Relaxed structures: Fm-3m Na2O(110) on F-43m ZnS(110)

1 cell of Na2O(110) on 1 of ZnS(110), with [1-10] along [1-10]; the film is strained by −1.7% and −1.7% in the plane and +1.1% along its normal. The learned potential PET-MAD placed the film on the substrate, for up to three pairs of terminations. DFT then relaxed up to 6 Å on each side of the interface, with the rest of the substrate held and the rest of the film rigid, and the same atoms of each slab alone.

The interface (20 Na, 10 O, 10 S and 10 Zn atoms), relaxed in r2SCAN+rVV10:
50
Lattice="3.7975 0 0 0 5.3705 0 0 0 50.4" pbc="T T F"
S 3.796 4.121 6.823
Zn 1.896 3.067 7.388
Zn 0.002 5.366 8.763
S 1.9 1.343 8.865
S 0.001 4.047 10.722
Zn 1.9 2.696 10.771
Zn 0 0 12.642
S 1.899 1.343 12.642
Zn 1.899 2.685 14.541
S 0 4.028 14.541
Zn 0 0 16.439
S 1.899 1.343 16.439
Zn 1.899 2.685 18.338
S 0 4.028 18.338
S 1.898 1.319 20.196
Zn 3.797 5.352 20.267
Zn 1.897 2.696 22.038
S 3.796 4.026 22.187
S 1.896 1.343 23.893
Zn 3.795 0.029 24.129
Na 1.896 3.41 25.553
O 3.795 4.719 25.997
Na 1.896 0.597 26.336
Na 3.794 3.363 27.876
Na 3.794 0.714 28.123
O 1.895 2.021 28.056
Na 1.895 3.377 29.944
Na 1.895 0.706 30.03
O 3.794 4.726 29.966
Na 3.793 0.694 31.945
O 1.895 2.042 31.945
Na 3.794 3.391 31.945
Na 1.895 0.706 33.898
Na 1.895 3.379 33.898
O 3.794 4.728 33.898
Na 3.793 0.694 35.851
O 1.895 2.042 35.85
Na 3.794 3.391 35.85
Na 1.895 0.706 37.803
Na 1.895 3.379 37.804
O 3.794 4.728 37.803
Na 3.793 0.694 39.746
O 1.896 2.042 39.729
Na 3.795 3.39 39.745
Na 1.894 0.705 41.676
Na 1.895 3.377 41.676
O 3.793 4.727 41.758
O 1.896 2.042 43.519
Na 3.797 0.786 43.672
Na 3.796 3.298 43.674

The strained slab of Fm-3m Na2O(110) alone (20 Na and 10 O atoms), relaxed in r2SCAN+rVV10:
30
Lattice="3.7975 0 0 0 5.3705 0 0 0 30.72" pbc="T T F"
Na 1.898 0.634 6.561
Na 1.899 3.492 6.561
O 3.796 4.749 6.715
O 1.896 2.064 8.477
Na 3.795 0.715 8.557
Na 3.796 3.413 8.558
Na 1.896 0.727 10.489
Na 1.896 3.4 10.488
O 3.796 4.75 10.504
Na 3.795 0.716 12.431
O 1.896 2.064 12.431
Na 3.795 3.413 12.43
Na 1.897 0.728 14.383
Na 1.896 3.401 14.384
O 3.795 4.75 14.383
Na 3.795 0.716 16.336
O 1.896 2.064 16.336
Na 3.795 3.413 16.336
Na 1.897 0.728 18.289
Na 1.896 3.401 18.289
O 3.795 4.75 18.289
Na 3.795 0.716 20.231
O 1.897 2.064 20.215
Na 3.796 3.413 20.23
Na 1.895 0.727 22.161
Na 1.897 3.399 22.162
O 3.794 4.749 22.244
O 1.897 2.064 24.005
Na 0.001 0.808 24.158
Na 3.797 3.32 24.159
